Relaxed point defects in Ba2GaSe4 (P21/c)

Each is one defect in a periodic cell, named by the atoms that it adds and removes. Nearby atoms may have rearranged, and its site needn't be the most stable one. Unless it was free, the lattice is the bulk crystal's, which may come from another functional.

One Ba vacancy (Ba31Ga16Se64, charge -2), relaxed in r2SCAN+rVV10:
111
Lattice="0 -12.8757 0 -13.2289 0 0.0012 5.1139 0 -19.9756" pbc="T T T"
Se 3.546 -11.347 -19.718
Se -0.047 -8.071 -19.7
Se -0.038 -1.639 -19.703
Se 3.582 -4.911 -19.641
Ba 3.412 -8.175 -19.143
Ba 3.435 -1.625 -19.132
Ba 0.204 -11.31 -18.99
Ba 0.207 -4.868 -19
Ga -3.608 -10.863 -18.014
Ga -3.509 -4.312 -18.026
Ga -6.03 -7.599 -17.946
Ga -6.034 -1.131 -17.945
Se -3.792 -8.434 -17.664
Se -3.753 -1.913 -17.692
Se -5.704 -5.205 -17.471
Se -5.837 -11.626 -17.449
Se 1.715 -9.322 -16.558
Se -7.845 -8.202 -16.627
Se -7.787 -1.914 -16.631
Se 1.725 -0.517 -16.55
Se 1.664 -6.924 -16.52
Se 1.708 -2.917 -16.536
Se -1.883 -11.379 -16.435
Se -1.852 -4.92 -16.428
Ba -8.73 -4.989 -16.2
Ba -1.203 -8.167 -15.676
Ba -1.181 -1.696 -15.668
Ba -4.454 -11.352 -14.373
Ba -4.366 -4.918 -14.328
Ba 3.252 -8.332 -13.923
Ba 3.284 -1.566 -13.947
Se -3.697 -8.135 -13.542
Se -3.695 -1.704 -13.547
Se -7.284 -12.543 -13.357
Se -7.28 -6.139 -13.438
Se -7.264 -3.74 -13.442
Se 2.273 -11.415 -13.263
Se -7.266 -10.159 -13.339
Se 2.346 -4.989 -13.333
Se 0.205 -8.423 -12.502
Se 0.228 -1.974 -12.527
Se -1.819 -11.598 -12.297
Se -1.769 -5.162 -12.315
Ga 0.438 -10.823 -11.964
Ga -2.009 -7.565 -11.962
Ga 0.495 -4.376 -12.039
Ga -2.004 -1.13 -11.969
Ba -5.75 -8.114 -10.969
Ba -5.746 -1.623 -10.967
Ba -8.928 -4.91 -10.78
Ba -8.927 -11.348 -10.732
Se -9.145 -8.131 -10.3
Se -5.509 -4.853 -10.275
Se -9.133 -1.708 -10.311
Se -5.495 -11.287 -10.203
Se -2.586 -8.016 -9.698
Se 1.025 -4.73 -9.666
Se -2.575 -1.586 -9.704
Se 0.989 -11.164 -9.595
Ba 0.807 -7.955 -9.236
Ba 0.813 -1.522 -9.246
Ba -2.371 -11.224 -8.99
Ba -2.364 -4.782 -9.021
Ga -6.061 -11.742 -7.968
Ga -8.586 -8.486 -7.974
Ga -6.066 -5.309 -8.027
Ga -8.584 -2.059 -7.983
Se -6.335 -7.7 -7.647
Se -6.339 -1.265 -7.631
Se -8.284 -4.454 -7.464
Se -8.285 -10.877 -7.43
Se -10.445 -7.906 -6.652
Se -10.439 -1.468 -6.661
Se -0.831 -9.125 -6.48
Se -0.814 -6.73 -6.505
Se -0.822 -2.74 -6.503
Se -0.809 -0.345 -6.495
Se -4.387 -11.184 -6.365
Se -4.4 -4.743 -6.417
Ba -11.282 -4.717 -6.252
Ba -11.303 -11.154 -6.239
Ba -3.748 -7.957 -5.636
Ba -3.74 -1.54 -5.647
Ba -6.941 -11.178 -4.295
Ba -6.929 -4.738 -4.31
Ba 0.608 -7.933 -3.72
Ba 0.605 -1.502 -3.719
Se -6.292 -7.947 -3.572
Se -6.273 -1.53 -3.575
Se -9.866 -12.37 -3.493
Se -9.876 -9.976 -3.473
Se -9.851 -5.931 -3.495
Se -9.868 -3.537 -3.491
Se -0.242 -11.126 -3.381
Se -0.231 -4.686 -3.311
Se -2.384 -7.674 -2.503
Se -2.384 -1.233 -2.532
Se -4.35 -10.909 -2.365
Se -4.327 -4.485 -2.348
Ga -2.098 -11.702 -2.034
Ga -4.613 -8.525 -1.969
Ga -2.085 -5.28 -1.991
Ga -4.593 -2.092 -1.968
Ba -8.309 -8.008 -0.955
Ba -8.303 -1.556 -0.985
Ba -11.521 -11.174 -0.736
Ba -11.472 -4.731 -0.738
Se -11.683 -7.938 -0.351
Se -11.677 -1.505 -0.355
Se -8.078 -11.244 -0.304
Se -8.063 -4.792 -0.312

One Ba vacancy (Ba31Ga16Se64, charge -1, atomic moments summing to 0.6 μB), relaxed in r2SCAN+rVV10:
111
Lattice="0 -12.8757 0 -13.2289 0 0.0012 5.1139 0 -19.9756" pbc="T T T"
Se 3.536 -11.345 -19.717
Se -0.052 -8.075 -19.687
Se -0.044 -1.642 -19.691
Se 3.585 -4.91 -19.616
Ba 3.408 -8.181 -19.126
Ba 3.431 -1.617 -19.114
Ba 0.206 -11.312 -19.009
Ba 0.206 -4.87 -19.01
Ga -3.593 -10.864 -18.015
Ga -3.515 -4.32 -18.025
Ga -6.002 -7.608 -17.903
Ga -6.011 -1.098 -17.915
Se -3.77 -8.436 -17.651
Se -3.753 -1.921 -17.675
Se -5.718 -5.204 -17.452
Se -5.825 -11.6 -17.427
Se -7.806 -8.259 -16.557
Se 1.724 -9.32 -16.541
Se 1.682 -6.922 -16.521
Se 1.717 -2.919 -16.534
Se -7.759 -1.846 -16.546
Se 1.734 -0.521 -16.533
Se -1.851 -11.376 -16.448
Se -1.851 -4.919 -16.431
Ba -8.727 -4.978 -16.201
Ba -1.19 -8.156 -15.676
Ba -1.174 -1.698 -15.679
Ba -4.355 -11.343 -14.388
Ba -4.358 -4.909 -14.329
Ba 3.183 -8.274 -13.884
Ba 3.207 -1.617 -13.9
Se -3.701 -1.69 -13.559
Se -7.292 -12.514 -13.518
Se -7.281 -10.187 -13.499
Se -3.702 -8.133 -13.547
Se -7.282 -6.134 -13.447
Se -7.273 -3.742 -13.443
Se 2.278 -11.41 -13.279
Se 2.338 -4.981 -13.336
Se 0.192 -8.423 -12.496
Se 0.206 -1.977 -12.527
Se -1.801 -11.598 -12.286
Se -1.772 -5.164 -12.315
Ga 0.452 -10.821 -11.962
Ga -2.019 -7.563 -11.956
Ga 0.486 -4.376 -12.035
Ga -2.016 -1.126 -11.968
Ba -5.724 -8.077 -10.961
Ba -5.724 -1.666 -10.971
Ba -8.932 -4.916 -10.775
Ba -8.975 -11.354 -10.725
Se -9.112 -1.701 -10.351
Se -5.545 -11.297 -10.273
Se -9.114 -8.15 -10.34
Se -5.501 -4.857 -10.28
Se -2.59 -8.018 -9.695
Se 1.036 -4.731 -9.672
Se -2.584 -1.583 -9.706
Se 0.995 -11.165 -9.594
Ba 0.804 -7.953 -9.235
Ba 0.807 -1.528 -9.247
Ba -2.377 -11.223 -8.991
Ba -2.355 -4.784 -9.011
Ga -6.074 -11.746 -8.01
Ga -8.566 -8.493 -7.99
Ga -6.06 -5.307 -8.026
Ga -8.566 -2.053 -8.001
Se -6.32 -7.702 -7.66
Se -6.32 -1.269 -7.665
Se -8.289 -10.883 -7.452
Se -8.279 -4.447 -7.482
Se -10.425 -7.901 -6.679
Se -10.424 -1.461 -6.689
Se -0.826 -9.126 -6.486
Se -0.808 -6.731 -6.505
Se -0.816 -2.74 -6.51
Se -0.804 -0.346 -6.499
Se -4.407 -11.181 -6.404
Se -4.4 -4.743 -6.415
Ba -11.275 -4.714 -6.257
Ba -11.303 -11.151 -6.238
Ba -3.744 -7.961 -5.619
Ba -3.738 -1.537 -5.635
Ba -6.949 -11.18 -4.302
Ba -6.933 -4.739 -4.306
Ba 0.598 -7.933 -3.719
Ba 0.594 -1.504 -3.719
Se -6.296 -7.947 -3.563
Se -6.278 -1.528 -3.568
Se -9.877 -12.372 -3.481
Se -9.888 -9.98 -3.466
Se -9.862 -5.933 -3.488
Se -9.879 -3.539 -3.484
Se -0.25 -11.126 -3.376
Se -0.241 -4.688 -3.298
Se -2.38 -7.679 -2.473
Se -2.386 -1.239 -2.51
Se -4.355 -10.904 -2.379
Se -4.327 -4.486 -2.34
Ga -2.108 -11.704 -2.036
Ga -4.618 -8.522 -1.96
Ga -2.089 -5.283 -1.974
Ga -4.6 -2.094 -1.959
Ba -8.314 -8.012 -0.954
Ba -8.308 -1.559 -0.978
Ba -11.534 -11.182 -0.729
Ba -11.48 -4.739 -0.735
Se -8.089 -11.245 -0.305
Se -11.696 -7.948 -0.292
Se -8.077 -4.796 -0.307
Se -11.691 -1.516 -0.301

One Ga vacancy (Ba32Ga15Se64, charge +1), loosely relaxed in r2SCAN+rVV10:
111
Lattice="0 -12.8757 0 -13.2289 0 0.0012 5.1139 0 -19.9756" pbc="T T T"
Se -0.066 -1.641 -19.679
Se 3.607 -11.357 -19.607
Se -0.091 -8.086 -19.607
Se 3.585 -4.914 -19.589
Ba 3.345 -8.134 -19.15
Ba 3.355 -1.687 -19.197
Ba 0.183 -11.324 -18.974
Ba 0.178 -4.87 -18.994
Ga -3.542 -10.798 -18.035
Ga -6.048 -7.602 -17.96
Ga -3.538 -4.352 -18.035
Ga -6.03 -1.158 -17.994
Se -3.807 -8.4 -17.679
Se -3.787 -1.955 -17.69
Se -5.76 -11.641 -17.486
Se -5.761 -5.202 -17.481
Se -7.874 -8.191 -16.611
Se -7.858 -1.749 -16.636
Se 1.715 -9.345 -16.464
Se 1.695 -6.948 -16.453
Se 1.722 -2.875 -16.471
Se 1.709 -0.48 -16.472
Se -1.887 -11.359 -16.416
Se -1.88 -4.912 -16.42
Ba -8.737 -11.367 -16.21
Ba -8.749 -4.933 -16.215
Ba -1.25 -8.135 -15.692
Ba -1.233 -1.691 -15.652
Ba -4.411 -11.345 -14.303
Ba -4.434 -4.934 -14.333
Ba 3.084 -8.131 -13.727
Ba 3.148 -1.702 -13.726
Se -3.805 -8.142 -13.555
Se -3.782 -1.712 -13.532
Se -7.342 -12.481 -13.385
Se -7.339 -10.083 -13.371
Se -7.384 -6.158 -13.398
Se -7.34 -3.762 -13.418
Se 2.272 -4.957 -13.313
Se 2.396 -11.394 -13.24
Se 0.075 -8.487 -12.58
Se 0.121 -1.996 -12.517
Se -1.784 -11.652 -12.321
Se -1.848 -5.198 -12.303
Ga 0.463 -10.87 -12.034
Ga -2.126 -7.601 -11.974
Ga 0.399 -4.382 -12.026
Ga -2.097 -1.164 -11.943
Ba -5.798 -8.141 -10.885
Ba -5.764 -1.671 -10.899
Ba -9.019 -4.868 -10.712
Ba -8.867 -11.263 -10.63
Se -5.377 -11.339 -10.3
Se -9.128 -1.635 -10.308
Se -5.61 -4.939 -10.244
Se -9.325 -8.006 -10.025
Se 1.058 -11.168 -9.671
Se -2.698 -8.064 -9.709
Se 0.95 -4.716 -9.676
Se -2.627 -1.633 -9.675
Ba 0.579 -7.939 -9.399
Ba 0.777 -1.523 -9.241
Ba -2.279 -11.278 -9.011
Ba -2.417 -4.838 -8.996
Ga -5.828 -11.58 -7.987
Ga -6.217 -5.458 -8.044
Ga -8.576 -1.97 -7.974
Se -10.032 -7.756 -7.73
Se -6.429 -1.024 -7.501
Se -7.638 -10.051 -7.44
Se -6.239 -8.014 -7.41
Se -8.255 -4.364 -7.403
Se -10.434 -1.388 -6.674
Ba -10.964 -10.944 -6.5
Se -0.588 -9.195 -6.518
Se -0.7 -6.802 -6.473
Se -4.497 -5.147 -6.45
Se -0.79 -2.776 -6.528
Se -0.789 -0.375 -6.496
Ba -11.278 -4.756 -6.396
Se -4.133 -11.319 -6.333
Ba -3.724 -1.685 -5.655
Ba -3.552 -8.189 -5.49
Ba -6.822 -11.21 -4.303
Ba -6.926 -4.843 -4.258
Ba 0.641 -1.479 -3.777
Se -9.844 -12.211 -3.697
Se -9.841 -9.813 -3.584
Ba 0.535 -7.943 -3.605
Se -9.894 -6.076 -3.601
Se -9.896 -3.675 -3.615
Se -6.274 -1.576 -3.58
Se -6.228 -8.006 -3.525
Se -0.26 -11.135 -3.341
Se -0.271 -4.675 -3.314
Se -2.382 -1.231 -2.511
Se -2.396 -7.662 -2.393
Se -4.31 -10.918 -2.278
Se -4.322 -4.474 -2.336
Ga -2.067 -11.718 -1.971
Ga -2.086 -5.25 -1.954
Ga -4.602 -2.086 -1.953
Ga -4.617 -8.536 -1.871
Ba -8.321 -8.011 -0.985
Ba -8.316 -1.578 -1.021
Ba -11.465 -11.176 -0.811
Ba -11.477 -4.749 -0.79
Se -11.691 -1.512 -0.379
Se -8.089 -11.25 -0.324
Se -11.729 -7.959 -0.326
Se -8.089 -4.803 -0.326

One Ga vacancy (Ba32Ga15Se64, charge -1), relaxed in r2SCAN+rVV10:
111
Lattice="0 -12.8757 0 -13.2289 0 0.0012 5.1139 0 -19.9756" pbc="T T T"
Se -0.058 -8.09 -19.717
Se 3.521 -11.339 -19.637
Se 3.56 -4.91 -19.621
Se -0.076 -1.644 -19.637
Ba 3.333 -8.116 -19.209
Ba 3.343 -1.685 -19.17
Ba 0.142 -11.308 -18.995
Ba 0.174 -4.883 -18.988
Ga -3.545 -10.788 -17.971
Ga -6.028 -7.591 -17.978
Ga -3.525 -4.349 -18.02
Ga -6.029 -1.151 -17.958
Se -3.783 -8.378 -17.673
Se -3.784 -1.954 -17.661
Se -5.741 -5.2 -17.457
Se -5.75 -11.648 -17.422
Se -7.894 -8.165 -16.68
Se -7.878 -1.777 -16.657
Se 1.728 -9.324 -16.483
Se 1.711 -6.93 -16.472
Se 1.737 -2.891 -16.463
Se 1.722 -0.495 -16.461
Se -1.876 -11.339 -16.377
Se -1.854 -4.909 -16.418
Ba -8.759 -11.361 -16.283
Ba -8.734 -4.941 -16.183
Ba -1.213 -8.14 -15.629
Ba -1.203 -1.67 -15.647
Ba -4.36 -4.903 -14.282
Ba -4.396 -11.326 -14.079
Ba 3.164 -8.165 -13.672
Ba 3.198 -1.685 -13.702
Se -7.37 -12.533 -13.579
Se -7.361 -10.137 -13.613
Se -3.719 -8.086 -13.554
Se -3.681 -1.721 -13.562
Se -7.292 -6.11 -13.441
Se -7.273 -3.713 -13.449
Se 2.395 -4.963 -13.268
Se 2.413 -11.396 -13.224
Se 0.164 -8.451 -12.505
Se 0.217 -2.01 -12.523
Se -1.672 -11.654 -12.357
Se -1.73 -5.182 -12.316
Ga 0.533 -10.844 -11.954
Ga 0.513 -4.388 -11.99
Ga -1.999 -1.152 -11.969
Ga -2.044 -7.572 -11.942
Ba -5.679 -1.569 -10.967
Ba -5.741 -8.169 -10.937
Se -5.275 -11.296 -10.766
Ba -8.683 -11.302 -10.7
Ba -8.85 -4.885 -10.685
Se -9.157 -8.104 -10.299
Se -5.466 -4.86 -10.259
Se -9.04 -1.637 -10.261
Se -2.587 -8.015 -9.683
Se -2.524 -1.633 -9.721
Se 1.012 -11.149 -9.605
Se 1.07 -4.714 -9.638
Ba 0.787 -7.956 -9.232
Ba 0.842 -1.48 -9.243
Ba -2.552 -11.289 -9.106
Ba -2.334 -4.791 -9.019
Ga -6.048 -5.354 -8.023
Ga -8.667 -8.609 -7.939
Ga -8.489 -1.806 -7.908
Se -6.397 -7.723 -7.61
Se -6.077 -1.307 -7.573
Se -8.388 -10.919 -7.507
Se -8.149 -4.245 -7.421
Se -4.97 -12.154 -6.93
Se -10.482 -7.806 -6.648
Se -10.405 -1.4 -6.635
Se -0.91 -9.142 -6.503
Se -0.847 -6.74 -6.498
Se -0.734 -2.724 -6.537
Se -0.826 -0.329 -6.488
Se -4.368 -4.806 -6.405
Ba -11.301 -11.083 -6.301
Ba -11.214 -4.666 -6.289
Ba -3.772 -7.879 -5.646
Ba -3.629 -1.775 -5.466
Ba -6.996 -11.228 -4.535
Ba -6.94 -4.74 -4.309
Ba 0.606 -7.921 -3.777
Ba 0.614 -1.461 -3.738
Se -6.3 -7.991 -3.597
Se -9.87 -12.346 -3.478
Se -9.878 -9.954 -3.476
Se -9.864 -5.908 -3.495
Se -9.872 -3.513 -3.468
Se -6.291 -1.527 -3.529
Se -0.257 -11.105 -3.306
Se -0.255 -4.661 -3.311
Se -2.404 -7.66 -2.521
Se -4.361 -10.933 -2.439
Se -2.381 -1.234 -2.423
Se -4.333 -4.458 -2.332
Ga -2.119 -11.692 -2.01
Ga -4.625 -8.555 -1.999
Ga -2.094 -5.266 -1.99
Ga -4.632 -2.07 -1.916
Ba -8.328 -8.018 -0.999
Ba -8.333 -1.551 -0.971
Ba -11.485 -4.73 -0.751
Ba -11.489 -11.165 -0.74
Se -11.722 -7.937 -0.352
Se -8.101 -11.236 -0.263
Se -8.078 -4.806 -0.304
Se -11.723 -1.502 -0.334

One Ga vacancy (Ba32Ga15Se64, charge -3), relaxed in r2SCAN+rVV10:
111
Lattice="0 -12.8757 0 -13.2289 0 0.0012 5.1139 0 -19.9756" pbc="T T T"
Se -0.052 -8.071 -19.68
Se -0.039 -1.642 -19.701
Se 3.559 -11.365 -19.645
Se 3.57 -4.933 -19.6
Ba 3.335 -8.142 -19.215
Ba 3.334 -1.696 -19.238
Ba 0.176 -4.869 -18.964
Ba 0.154 -11.313 -18.942
Ga -3.548 -10.789 -17.963
Ga -6.024 -7.592 -17.98
Ga -3.523 -4.332 -18.001
Ga -6.026 -1.151 -17.983
Se -3.776 -8.375 -17.679
Se -3.769 -1.934 -17.674
Se -5.758 -11.647 -17.432
Se -5.736 -5.198 -17.44
Se -7.89 -8.178 -16.685
Se -7.894 -1.785 -16.706
Se 1.727 -9.343 -16.47
Se 1.715 -2.889 -16.459
Se 1.706 -0.496 -16.462
Se 1.713 -6.949 -16.449
Se -1.867 -4.892 -16.38
Ba -8.763 -11.389 -16.298
Se -1.904 -11.335 -16.338
Ba -8.748 -4.942 -16.208
Ba -1.225 -8.137 -15.62
Ba -1.234 -1.654 -15.576
Ba -4.386 -4.905 -14.237
Ba -4.419 -11.35 -14.031
Ba 3.168 -1.71 -13.652
Se -7.388 -12.567 -13.577
Se -7.391 -10.171 -13.619
Ba 3.147 -8.186 -13.649
Se -3.74 -8.098 -13.557
Se -7.321 -6.128 -13.485
Se -7.304 -3.73 -13.47
Se -3.751 -1.737 -13.493
Se 2.34 -4.981 -13.307
Se 2.398 -11.412 -13.22
Se 0.137 -8.476 -12.512
Se 0.168 -2.019 -12.497
Se -1.677 -11.685 -12.375
Se -1.755 -5.195 -12.327
Ga 0.486 -4.399 -11.99
Ga 0.518 -10.873 -11.942
Ga -2.065 -7.58 -11.94
Ga -2.057 -1.156 -11.924
Ba -5.77 -8.182 -10.917
Se -5.252 -11.284 -10.776
Ba -5.756 -1.55 -10.773
Ba -8.677 -11.381 -10.672
Ba -8.878 -4.918 -10.715
Se -9.202 -8.138 -10.356
Se -5.49 -4.863 -10.289
Se -9.163 -1.728 -10.309
Se -2.603 -8.003 -9.686
Se 1.038 -4.744 -9.66
Se -2.558 -1.626 -9.669
Se 0.997 -11.174 -9.604
Ba 0.774 -7.97 -9.225
Ba 0.831 -1.515 -9.203
Ba -2.565 -11.236 -9.014
Ba -2.353 -4.802 -8.995
Ga -8.678 -8.552 -7.965
Ga -6.08 -5.345 -8.035
Ga -8.481 -1.994 -7.897
Se -8.364 -10.845 -7.579
Se -6.403 -7.711 -7.649
Se -6.436 -0.935 -7.62
Se -8.275 -4.432 -7.471
Se -10.495 -7.795 -6.659
Se -10.443 -1.478 -6.643
Se -0.82 -9.074 -6.504
Se -0.791 -6.663 -6.505
Se -0.808 -2.778 -6.502
Se -0.81 -0.371 -6.51
Se -4.406 -4.746 -6.444
Ba -11.247 -11.114 -6.308
Ba -11.266 -4.681 -6.26
Se -4.003 -11.142 -6.205
Ba -3.796 -1.447 -5.843
Ba -3.737 -8.035 -5.731
Ba -6.807 -11.299 -4.816
Ba -6.907 -4.775 -4.381
Ba 0.626 -7.938 -3.794
Ba 0.619 -1.471 -3.797
Se -6.257 -7.998 -3.591
Se -6.245 -1.576 -3.595
Se -9.794 -12.368 -3.523
Se -9.792 -9.973 -3.507
Se -9.839 -5.932 -3.467
Se -9.847 -3.536 -3.471
Se -0.252 -11.111 -3.296
Se -0.236 -4.676 -3.262
Se -2.387 -7.696 -2.499
Se -2.384 -1.232 -2.542
Se -4.352 -4.525 -2.279
Se -4.437 -10.983 -2.235
Ga -2.155 -11.7 -2.042
Ga -4.62 -8.579 -1.974
Ga -2.099 -5.3 -1.986
Ga -4.583 -2.113 -1.995
Ba -8.289 -8.035 -1.027
Ba -8.282 -1.547 -1.032
Ba -11.449 -11.182 -0.79
Ba -11.459 -4.74 -0.749
Se -11.689 -1.512 -0.356
Se -11.698 -7.952 -0.348
Se -8.07 -4.806 -0.276
Se -8.083 -11.248 -0.238

One Ga vacancy (Ba32Ga15Se64, charge -2, atomic moments summing to 0.6 μB), loosely relaxed in r2SCAN+rVV10:
111
Lattice="0 -12.8757 0 -13.2289 0 0.0012 5.1139 0 -19.9756" pbc="T T T"
Se -0.051 -8.083 -19.702
Se -0.05 -1.646 -19.692
Se 3.547 -11.365 -19.647
Se 3.571 -4.934 -19.622
Ba 3.334 -8.138 -19.221
Ba 3.33 -1.702 -19.231
Ba 0.149 -11.315 -18.972
Ba 0.175 -4.878 -18.971
Ga -3.552 -10.792 -17.967
Ga -6.029 -7.595 -17.977
Ga -3.527 -4.341 -18
Ga -6.028 -1.156 -17.974
Se -3.783 -8.38 -17.674
Se -3.775 -1.943 -17.665
Se -5.76 -11.651 -17.43
Se -5.743 -5.202 -17.443
Se -7.895 -8.178 -16.682
Se -7.897 -1.782 -16.695
Se 1.725 -9.342 -16.478
Se 1.711 -6.948 -16.461
Se 1.716 -2.893 -16.462
Se 1.707 -0.5 -16.47
Se -1.899 -11.339 -16.355
Se -1.868 -4.897 -16.383
Ba -8.765 -11.387 -16.291
Ba -8.747 -4.944 -16.202
Ba -1.222 -8.14 -15.625
Ba -1.229 -1.656 -15.588
Ba -4.386 -4.905 -14.249
Ba -4.417 -11.345 -14.045
Ba 3.153 -8.181 -13.665
Ba 3.174 -1.704 -13.679
Se -7.381 -12.562 -13.563
Se -7.381 -10.165 -13.617
Se -3.738 -8.098 -13.55
Se -7.317 -6.118 -13.457
Se -7.301 -3.72 -13.455
Se -3.737 -1.737 -13.494
Se 2.359 -4.978 -13.276
Se 2.41 -11.411 -13.22
Se 0.145 -8.475 -12.504
Se 0.183 -2.03 -12.492
Se -1.66 -11.696 -12.406
Se -1.753 -5.195 -12.314
Ga 0.527 -10.871 -11.953
Ga 0.489 -4.409 -11.981
Ga -2.059 -7.582 -11.941
Ga -2.036 -1.166 -11.929
Ba -5.767 -8.168 -10.923
Ba -5.732 -1.538 -10.827
Ba -8.675 -11.345 -10.685
Se -5.251 -11.271 -10.748
Ba -8.868 -4.902 -10.69
Se -9.192 -8.129 -10.341
Se -5.474 -4.842 -10.274
Se -9.117 -1.684 -10.279
Se -2.6 -8.008 -9.681
Se -2.547 -1.628 -9.671
Se 1.018 -11.176 -9.613
Se 1.045 -4.743 -9.639
Ba 0.781 -7.973 -9.228
Ba 0.836 -1.516 -9.215
Ba -2.497 -11.251 -9.117
Ba -2.345 -4.804 -8.995
Ga -8.675 -8.56 -7.967
Ga -6.061 -5.305 -8.023
Ga -8.48 -1.877 -7.896
Se -6.423 -7.671 -7.644
Se -6.333 -0.925 -7.566
Se -8.315 -10.86 -7.548
Se -8.217 -4.317 -7.439
Se -10.494 -7.803 -6.66
Se -10.443 -1.456 -6.643
Se -0.833 -9.152 -6.516
Se -0.842 -6.755 -6.49
Se -0.801 -2.74 -6.493
Se -0.794 -0.343 -6.517
Se -4.268 -11.268 -6.423
Se -4.371 -4.778 -6.419
Ba -11.231 -11.113 -6.313
Ba -11.253 -4.682 -6.265
Ba -3.76 -1.536 -5.751
Ba -3.788 -8.039 -5.744
Ba -6.924 -11.273 -4.633
Ba -6.906 -4.777 -4.353
Ba 0.62 -7.947 -3.783
Ba 0.621 -1.477 -3.77
Se -6.272 -8.007 -3.599
Se -6.257 -1.566 -3.581
Se -9.836 -12.37 -3.502
Se -9.832 -9.976 -3.493
Se -9.844 -5.935 -3.482
Se -9.851 -3.54 -3.475
Se -0.261 -11.122 -3.307
Se -0.234 -4.686 -3.298
Se -2.391 -7.688 -2.528
Se -2.388 -1.244 -2.538
Se -4.402 -10.964 -2.326
Se -4.348 -4.517 -2.293
Ga -2.14 -11.717 -2.027
Ga -4.613 -8.566 -1.99
Ga -2.095 -5.294 -2.004
Ga -4.597 -2.114 -1.978
Ba -8.303 -8.03 -1.013
Ba -8.299 -1.558 -1.011
Ba -11.47 -11.182 -0.771
Ba -11.469 -4.745 -0.755
Se -11.699 -1.514 -0.352
Se -11.707 -7.954 -0.349
Se -8.075 -4.809 -0.279
Se -8.094 -11.248 -0.25

One Se vacancy (Ba32Ga16Se63, charge +2), relaxed in r2SCAN+rVV10:
111
Lattice="0 -12.8757 0 -13.2289 0 0.0012 5.1139 0 -19.9756" pbc="T T T"
Se -0.05 -1.638 -19.654
Se 3.606 -11.361 -19.634
Se -0.056 -8.077 -19.623
Se 3.607 -4.918 -19.639
Ba 3.39 -8.136 -19.232
Ba 3.378 -1.693 -19.219
Ba 0.232 -11.326 -19.018
Ba 0.24 -4.856 -19.037
Ga -3.478 -4.377 -18.081
Ga -3.489 -10.801 -18.009
Ga -6.048 -7.617 -17.973
Ga -6.034 -1.209 -17.984
Se -5.725 -5.216 -17.551
Se -3.809 -2.016 -17.561
Se -5.712 -11.687 -17.492
Se -3.842 -8.439 -17.485
Se -7.875 -8.194 -16.63
Se -7.858 -1.767 -16.621
Se 1.822 -9.334 -16.486
Se 1.816 -6.94 -16.492
Se -1.814 -4.938 -16.456
Se 1.779 -2.889 -16.487
Se 1.772 -0.494 -16.488
Se -1.798 -11.342 -16.408
Ba -8.692 -11.384 -16.257
Ba -8.704 -4.932 -16.262
Ba -1.078 -8.119 -15.866
Ba -1.137 -1.691 -15.726
Ba -4.448 -4.622 -14.573
Ba -4.384 -11.547 -14.448
Ba 3.26 -8.15 -13.741
Ba 3.181 -1.707 -13.736
Se -7.181 -10.134 -13.493
Se -7.188 -6.137 -13.493
Se -3.684 -1.694 -13.541
Se -7.301 -12.532 -13.427
Se -7.311 -3.742 -13.411
Se 2.325 -11.375 -13.312
Se 2.307 -4.977 -13.347
Se 0.155 -8.481 -12.67
Se -1.899 -5.14 -12.481
Se 0.15 -1.961 -12.546
Se -1.831 -11.559 -12.322
Ga 0.434 -4.35 -12.095
Ga 0.451 -10.896 -11.993
Ga -2.043 -1.078 -11.933
Ga -1.588 -7.299 -11.703
Ba -5.861 -8.071 -10.896
Ba -5.765 -1.649 -10.938
Ba -8.927 -11.368 -10.725
Ba -8.962 -4.905 -10.732
Se -5.517 -11.269 -10.26
Se -9.158 -8.144 -10.298
Se -5.555 -4.865 -10.252
Se -9.17 -1.714 -10.331
Se -2.657 -8.033 -9.837
Se 0.858 -4.817 -9.762
Se 0.978 -11.206 -9.666
Se -2.605 -1.574 -9.702
Ba 0.793 -1.574 -9.219
Ba 0.889 -8.027 -9.143
Ba -2.384 -11.253 -8.971
Ba -2.451 -4.748 -8.962
Ga -6.075 -11.741 -8.001
Ga -6.108 -5.292 -7.986
Ga -8.591 -2.052 -7.972
Ga -8.585 -8.508 -7.929
Se -6.343 -1.265 -7.66
Se -6.338 -7.705 -7.644
Se -8.304 -10.897 -7.459
Se -8.326 -4.447 -7.461
Se -10.459 -1.474 -6.676
Se -10.425 -7.905 -6.609
Se -0.841 -6.767 -6.557
Se -0.862 -9.164 -6.524
Se -0.852 -2.73 -6.507
Se -0.824 -0.336 -6.518
Se -4.412 -11.168 -6.402
Se -4.434 -4.744 -6.388
Ba -11.297 -11.184 -6.192
Ba -11.31 -4.712 -6.203
Ba -3.763 -7.963 -5.575
Ba -3.763 -1.522 -5.616
Ba -6.933 -11.171 -4.291
Ba -6.945 -4.726 -4.279
Ba 0.593 -7.941 -3.753
Ba 0.594 -1.503 -3.739
Se -9.846 -12.384 -3.468
Se -9.867 -9.988 -3.467
Se -6.299 -7.945 -3.509
Se -9.86 -5.932 -3.491
Se -9.877 -3.535 -3.478
Se -6.294 -1.507 -3.534
Se -0.257 -4.688 -3.353
Se -0.249 -11.115 -3.337
Se -2.399 -7.657 -2.485
Se -2.395 -1.218 -2.498
Se -4.33 -10.899 -2.316
Se -4.326 -4.461 -2.334
Ga -2.088 -11.703 -2.004
Ga -2.089 -5.259 -2.007
Ga -4.619 -8.515 -1.922
Ga -4.615 -2.074 -1.945
Ba -8.308 -1.551 -0.951
Ba -8.315 -8 -0.937
Ba -11.478 -11.198 -0.779
Ba -11.484 -4.756 -0.807
Se -8.054 -11.217 -0.282
Se -11.675 -7.977 -0.331
Se -8.035 -4.787 -0.345
Se -11.687 -1.54 -0.339
